Relaxed surfaces of CrO2 (P42/mnm)

Miller indices refer to the conventional cell with roughly a = 4.4 Å, c = 2.9 Å. A slab's termination, or an adsorbate's site, needn't be the most stable one. Unless it was free, the lattice is the bulk crystal's, which may come from another functional.

A (301) slab (16 Cr and 32 O atoms, net moment 32 μB), relaxed in r2SCAN:
48
Lattice="4.4028 0 0 0 9.7849 0 0 0 23.6955" pbc="T T F"
O 1.906 3.57 6.203
O 0.387 8.457 6.2
O 3.293 1.356 7.126
O 3.407 6.248 7.126
Cr 2.384 2.715 7.428
Cr 4.315 7.607 7.429
O 0.996 2.292 8.396
O 1.3 7.183 8.393
O 3.197 3.841 8.511
O 3.503 8.732 8.51
Cr 4.383 0.647 8.575
Cr 2.315 5.538 8.576
O 0.945 4.887 9.679
O 1.351 9.779 9.678
O 3.538 1.556 9.911
Cr 0.09 3.214 9.892
O 3.16 6.448 9.91
Cr 2.206 8.106 9.892
O 1.369 2.6 11.064
O 0.926 7.492 11.063
Cr 2.22 0.903 11.156
Cr 0.075 5.795 11.157
O 3.576 4.13 11.253
O 3.122 9.023 11.252
O 0.92 0.288 12.378
O 1.375 5.18 12.379
Cr 2.276 3.516 12.476
Cr 0.019 8.408 12.473
O 3.128 1.818 12.568
O 3.571 6.711 12.568
Cr 0.004 1.204 13.741
O 0.958 2.863 13.721
Cr 2.29 6.098 13.739
O 1.336 7.756 13.72
O 3.145 4.424 13.955
O 3.552 9.316 13.952
O 1.299 0.577 15.121
Cr 0.113 3.769 15.058
O 0.992 5.472 15.122
Cr 2.181 8.667 15.054
O 3.501 2.125 15.236
O 3.197 7.021 15.239
Cr 2.113 1.704 16.206
Cr 0.182 6.598 16.201
O 1.203 3.065 16.504
O 1.089 7.956 16.504
O 2.589 0.849 17.432
O 4.11 5.753 17.434
